Relaxed structures from a DFT study of these cases:
- Ir (Fm-3m)
- pseudomorphic Ir on bare ZrN(100)

They can include metastable forms and reference structures, such as a clean host or a free molecule. Learned potentials proposed many of the starting structures, and made any amorphous part.

Whole layers (IrN8Zr8, net moment 0.4 μB), relaxed in r2SCAN+rVV10 with the first 4 atoms held:
17
Lattice="2.693 -1.7953 0 1.7953 2.693 0 0 0 38.1" pbc="T T F"
Zr 0 0 2
N 2.244 0.449 2
N 0 0 4.289
Zr 2.244 0.449 4.289
Zr 0 0 6.584
N 2.244 0.449 6.584
N 0 0 8.873
Zr 2.244 0.449 8.87
N 2.244 0.449 11.143
Zr 0 0 11.177
Zr 2.244 0.449 13.424
N 0 0 13.471
Zr 0 0 15.725
N 2.244 0.449 15.796
N 0 0 17.868
Zr 2.244 0.449 18.204
Ir 0 0 19.874

Whole layers (IrN8Zr8, net moment 0.4 μB), relaxed in r2SCAN+rVV10 with the first 4 atoms held:
17
Lattice="2.693 -1.7953 0 1.7953 2.693 0 0 0 38.1" pbc="T T F"
Zr 0 0 2
N 2.244 0.449 2
N 0 0 4.289
Zr 2.244 0.449 4.289
Zr 0 0 6.574
N 2.244 0.449 6.592
N 0 0 8.863
Zr 2.244 0.449 8.879
N 2.244 0.449 11.142
Zr 0 0 11.174
Zr 2.244 0.449 13.422
N 0 0 13.499
N 2.244 0.449 15.739
Zr 0 0 15.843
N 0 0 17.96
Zr 2.244 0.449 18.474
Ir 2.244 0.449 20.815

Whole layers (IrN8Zr8, net moment 0.1 μB), relaxed in r2SCAN+rVV10 with the first 4 atoms held:
17
Lattice="2.693 -1.7953 0 1.7953 2.693 0 0 0 38.1" pbc="T T F"
Zr 0 0 2
N 2.244 0.449 2
N 0 0 4.289
Zr 2.244 0.449 4.289
Zr 0 0 6.567
N 2.244 0.449 6.599
N 0 0 8.845
Zr 2.244 0.449 8.891
Zr 0 0 11.154
N 2.244 0.449 11.156
Zr 2.244 0.449 13.422
N 0 0 13.49
N 2.244 0.449 15.721
Zr 0 0 15.9
N 0 0 17.939
Zr 2.244 0.449 18.619
Ir 1.347 -0.898 20.642

Whole layers (IrN8Zr8), relaxed in PBEsol with the first 4 atoms held:
17
Lattice="2.693 -1.7953 0 1.7953 2.693 0 0 0 38.1" pbc="T T F"
Zr 0 0 2
N 2.244 0.449 2
N 0 0 4.289
Zr 2.244 0.449 4.289
Zr 0 0 6.563
N 2.244 0.449 6.56
N 0 0 8.831
Zr 2.244 0.449 8.832
Zr 0 0 11.111
N 2.244 0.449 11.093
N 0 0 13.385
Zr 2.244 0.449 13.353
Zr 0 0 15.626
N 2.244 0.449 15.703
N 0 0 17.765
Zr 2.244 0.449 18.043
Ir 0 0 19.735

Whole layers (IrN8Zr8), relaxed in rev-vdW-DF2 with the first 4 atoms held:
17
Lattice="2.693 -1.7953 0 1.7953 2.693 0 0 0 38.1" pbc="T T F"
Zr 0 0 2
N 2.244 0.449 2
N 0 0 4.289
Zr 2.244 0.449 4.289
Zr 0 0 6.587
N 2.244 0.449 6.584
N 0 0 8.875
Zr 2.244 0.449 8.873
Zr 0 0 11.175
N 2.244 0.449 11.153
Zr 2.244 0.449 13.435
N 0 0 13.466
Zr 0 0 15.724
N 2.244 0.449 15.806
N 0 0 17.885
Zr 2.244 0.449 18.182
Ir 0 0 19.888

Whole layers (IrN8Zr8), relaxed in RPBE with the first 4 atoms held:
17
Lattice="2.693 -1.7953 0 1.7953 2.693 0 0 0 38.1" pbc="T T F"
Zr 0 0 2
N 2.244 0.449 2
N 0 0 4.289
Zr 2.244 0.449 4.289
Zr 0 0 6.622
N 2.244 0.449 6.616
N 0 0 8.938
Zr 2.244 0.449 8.933
N 2.244 0.449 11.244
Zr 0 0 11.267
N 0 0 13.585
Zr 2.244 0.449 13.555
Zr 0 0 15.869
N 2.244 0.449 15.955
N 0 0 18.064
Zr 2.244 0.449 18.373
Ir 0 0 20.091

Whole layers (Ir2N8Zr8, net moment 0.7 μB), relaxed in r2SCAN+rVV10 with the first 4 atoms held:
18
Lattice="2.693 -1.7953 0 1.7953 2.693 0 0 0 38.1" pbc="T T F"
Zr 0 0 2
N 2.244 0.449 2
N 0 0 4.289
Zr 2.244 0.449 4.289
Zr 0 0 6.59
N 2.244 0.449 6.58
N 0 0 8.87
Zr 2.244 0.449 8.87
Zr 0 0 11.16
N 2.244 0.449 11.161
N 0 0 13.434
Zr 2.244 0.449 13.449
Zr 0 0 15.699
N 2.244 0.449 15.807
N 0 0 17.916
Zr 2.244 0.449 18.112
Ir 0 0 20
Ir 2.244 0.449 21.122

Whole layers (Ir2N8Zr8, net moment 0.5 μB), relaxed in r2SCAN+rVV10 with the first 4 atoms held:
18
Lattice="2.693 -1.7953 0 1.7953 2.693 0 0 0 38.1" pbc="T T F"
Zr 0 0 2
N 2.244 0.449 2
N 0 0 4.289
Zr 2.244 0.449 4.289
Zr 0 0 6.587
N 2.244 0.449 6.583
N 0 0 8.873
Zr 2.244 0.449 8.871
Zr 0 0 11.174
N 2.244 0.449 11.153
Zr 2.244 0.449 13.439
N 0 0 13.462
Zr 0 0 15.77
N 2.244 0.449 15.818
N 0 0 17.896
Zr 2.244 0.449 18.299
Ir 1.347 -0.898 20.602
Ir 0.898 1.347 21.448

Whole layers (Ir2N8Zr8, net moment 0.9 μB), relaxed in r2SCAN+rVV10 with the first 4 atoms held:
18
Lattice="2.693 -1.7953 0 1.7953 2.693 0 0 0 38.1" pbc="T T F"
Zr 0 0 2
N 2.244 0.449 2
N 0 0 4.289
Zr 2.244 0.449 4.289
Zr 0 0.001 6.591
N 2.244 0.449 6.58
N 0.001 0.001 8.868
Zr 2.245 0.45 8.872
Zr 0.001 0.002 11.158
N 2.245 0.45 11.17
N 0.002 0.002 13.432
Zr 2.246 0.451 13.463
Zr 0.002 0.003 15.742
N 2.246 0.452 15.815
N 0.002 0.003 17.955
Zr 2.246 0.452 18.177
Ir 2.247 0.453 20.89
Ir 0.003 0.005 21.831

Whole layers (Ir2N8Zr8), relaxed in PBEsol with the first 4 atoms held:
18
Lattice="2.693 -1.7953 0 1.7953 2.693 0 0 0 38.1" pbc="T T F"
Zr 0 0 2
N 2.244 0.449 2
N 0 0 4.289
Zr 2.244 0.449 4.289
Zr 0 0 6.567
N 2.244 0.449 6.56
N 0 0 8.828
Zr 2.244 0.449 8.834
Zr 0 0 11.102
N 2.244 0.449 11.105
N 0 0 13.367
Zr 2.244 0.449 13.37
Zr 0 0 15.615
N 2.244 0.449 15.702
N 0 0 17.821
Zr 2.244 0.449 17.975
Ir 0 0 19.871
Ir 2.244 0.449 20.981

Whole layers (Ir2N8Zr8), relaxed in rev-vdW-DF2 with the first 4 atoms held:
18
Lattice="2.693 -1.7953 0 1.7953 2.693 0 0 0 38.1" pbc="T T F"
Zr 0 0 2
N 2.244 0.449 2
N 0 0 4.289
Zr 2.244 0.449 4.289
Zr 0 0 6.59
N 2.244 0.449 6.582
N 0 0 8.871
Zr 2.244 0.449 8.874
Zr 0 0 11.163
N 2.244 0.449 11.166
N 0 0 13.443
Zr 2.244 0.449 13.453
Zr 0 0 15.708
N 2.244 0.449 15.809
N 0 0 17.934
Zr 2.244 0.449 18.104
Ir 0 0 20.014
Ir 2.244 0.449 21.178

Whole layers (Ir2N8Zr8), relaxed in RPBE with the first 4 atoms held:
18
Lattice="2.693 -1.7953 0 1.7953 2.693 0 0 0 38.1" pbc="T T F"
Zr 0 0 2
N 2.244 0.449 2
N 0 0 4.289
Zr 2.244 0.449 4.289
Zr 0 0 6.625
N 2.244 0.449 6.615
N 0 0 8.931
Zr 2.244 0.449 8.934
Zr 0 0 11.25
N 2.244 0.449 11.257
N 0 0 13.555
Zr 2.244 0.449 13.572
Zr 0 0 15.847
N 2.244 0.449 15.958
N 0 0 18.109
Zr 2.244 0.449 18.28
Ir 0 0 20.217
Ir 2.244 0.449 21.423

Whole layers (Ir3N8Zr8, net moment 1.3 μB), relaxed in r2SCAN+rVV10 with the first 4 atoms held:
19
Lattice="2.693 -1.7953 0 1.7953 2.693 0 0 0 38.1" pbc="T T F"
Zr 0 0 2
N 2.244 0.449 2
N 0 0 4.289
Zr 2.244 0.449 4.289
N 2.244 0.448 6.591
Zr 1.795 2.692 6.578
Zr 2.243 0.448 8.879
N 1.795 2.692 8.865
N 2.243 0.447 11.147
Zr 1.794 2.691 11.174
Zr 2.243 0.446 13.426
N 1.794 2.691 13.489
N 2.242 0.446 15.776
Zr 1.793 2.69 15.831
N 1.793 2.69 17.913
Zr 2.242 0.445 18.437
Ir 3.138 1.79 20.671
Ir 0.894 1.341 22.099
Ir 3.138 1.789 23.299

Whole layers (Ir3N8Zr8, net moment 1.8 μB), relaxed in r2SCAN+rVV10 with the first 4 atoms held:
19
Lattice="2.693 -1.7953 0 1.7953 2.693 0 0 0 38.1" pbc="T T F"
Zr 0 0 2
N 2.244 0.449 2
N 0 0 4.289
Zr 2.244 0.449 4.289
Zr 0 0 6.59
N 2.244 0.449 6.581
N 0 0 8.873
Zr 2.244 0.449 8.869
N 2.244 0.449 11.157
Zr 1.795 2.693 11.165
Zr 2.243 0.449 13.444
N 4.488 0.897 13.441
Zr 4.487 0.898 15.695
N 2.243 0.449 15.803
N 1.797 2.692 17.93
Zr 2.243 0.449 18.096
Ir 4.466 0.905 19.956
Ir 2.234 0.452 21.323
Ir 3.581 -0.446 23.141

Whole layers (Ir3N8Zr8, net moment 1.9 μB), relaxed in r2SCAN+rVV10 with the first 4 atoms held:
19
Lattice="2.693 -1.7953 0 1.7953 2.693 0 0 0 38.1" pbc="T T F"
Zr 0 0 2
N 2.244 0.449 2
N 0 0 4.289
Zr 2.244 0.449 4.289
Zr 0 0 6.585
N 2.244 0.449 6.584
N 0 0 8.872
Zr 2.244 0.449 8.871
N 2.244 0.449 11.149
Zr 0 0 11.175
Zr 2.244 0.449 13.436
N 1.795 2.693 13.47
N 2.243 0.447 15.792
Zr 1.793 2.689 15.783
N 0.005 0.008 17.929
Zr 2.232 0.43 18.327
Ir 2.585 0.96 20.826
Ir 0.351 0.526 22.039
Ir 1.258 1.887 23.862

Whole layers (Ir3N8Zr8), relaxed in r2SCAN+rVV10 with the first 4 atoms held:
19
Lattice="2.693 -1.7953 0 1.7953 2.693 0 0 0 38.1" pbc="T T F"
Zr 0 0 2
N 2.244 0.449 2
N 0 0 4.289
Zr 2.244 0.449 4.289
Zr 0 0 6.587
N 2.244 0.449 6.583
N 0.001 0 8.872
Zr 2.245 0.448 8.871
Zr 0.001 0 11.17
N 2.245 0.448 11.151
Zr 2.245 0.448 13.432
N 0.001 -0.001 13.456
Zr 0.001 -0.001 15.717
N 2.245 0.448 15.798
N 0.001 -0.001 17.896
Zr 2.245 0.448 18.158
Ir 0.003 -0.002 19.951
Ir 2.246 0.448 21.324
Ir 0.002 -0.001 22.5

Whole layers (Ir3N8Zr8), relaxed in PBEsol with the first 4 atoms held:
19
Lattice="2.693 -1.7953 0 1.7953 2.693 0 0 0 38.1" pbc="T T F"
Zr 0 0 2
N 2.244 0.449 2
N 0 0 4.289
Zr 2.244 0.449 4.289
Zr 0 0 6.565
N 2.244 0.449 6.56
N 0 0 8.829
Zr 2.244 0.449 8.833
Zr 0 0 11.106
N 2.244 0.449 11.098
N 0 0 13.376
Zr 2.244 0.449 13.359
Zr 0 0.001 15.623
N 2.245 0.449 15.7
N 0.001 0.001 17.794
Zr 2.245 0.449 18.012
Ir 0 0 19.822
Ir 2.245 0.449 21.189
Ir 0 0.001 22.369

Whole layers (Ir3N8Zr8), relaxed in rev-vdW-DF2 with the first 4 atoms held:
19
Lattice="2.693 -1.7953 0 1.7953 2.693 0 0 0 38.1" pbc="T T F"
Zr 0 0 2
N 2.244 0.449 2
N 0 0 4.289
Zr 2.244 0.449 4.289
Zr 0 0 6.589
N 2.244 0.449 6.584
N 0.001 0.001 8.873
Zr 2.245 0.45 8.875
Zr 0.001 0.001 11.169
N 2.245 0.45 11.16
Zr 2.245 0.451 13.443
N 0.001 0.002 13.457
Zr 0.002 0.002 15.721
N 2.246 0.451 15.806
N 0.002 0.003 17.914
Zr 2.246 0.452 18.143
Ir 0.001 0.002 19.968
Ir 2.246 0.451 21.355
Ir 0.002 0.002 22.552

Whole layers (Ir3N8Zr8), relaxed in RPBE with the first 4 atoms held:
19
Lattice="2.693 -1.7953 0 1.7953 2.693 0 0 0 38.1" pbc="T T F"
Zr 0 0 2
N 2.244 0.449 2
N 0 0 4.289
Zr 2.244 0.449 4.289
Zr 0 0 6.624
N 2.244 0.449 6.616
Zr 2.244 0.448 8.934
N 1.795 2.693 8.934
N 2.244 0.448 11.25
Zr 1.795 2.692 11.257
Zr 2.244 0.448 13.561
N 1.795 2.692 13.57
Zr 1.795 2.692 15.861
N 2.244 0.448 15.954
N 1.795 2.692 18.089
Zr 2.244 0.448 18.322
Ir 1.794 2.691 20.165
Ir 2.244 0.448 21.58
Ir 1.795 2.692 22.785
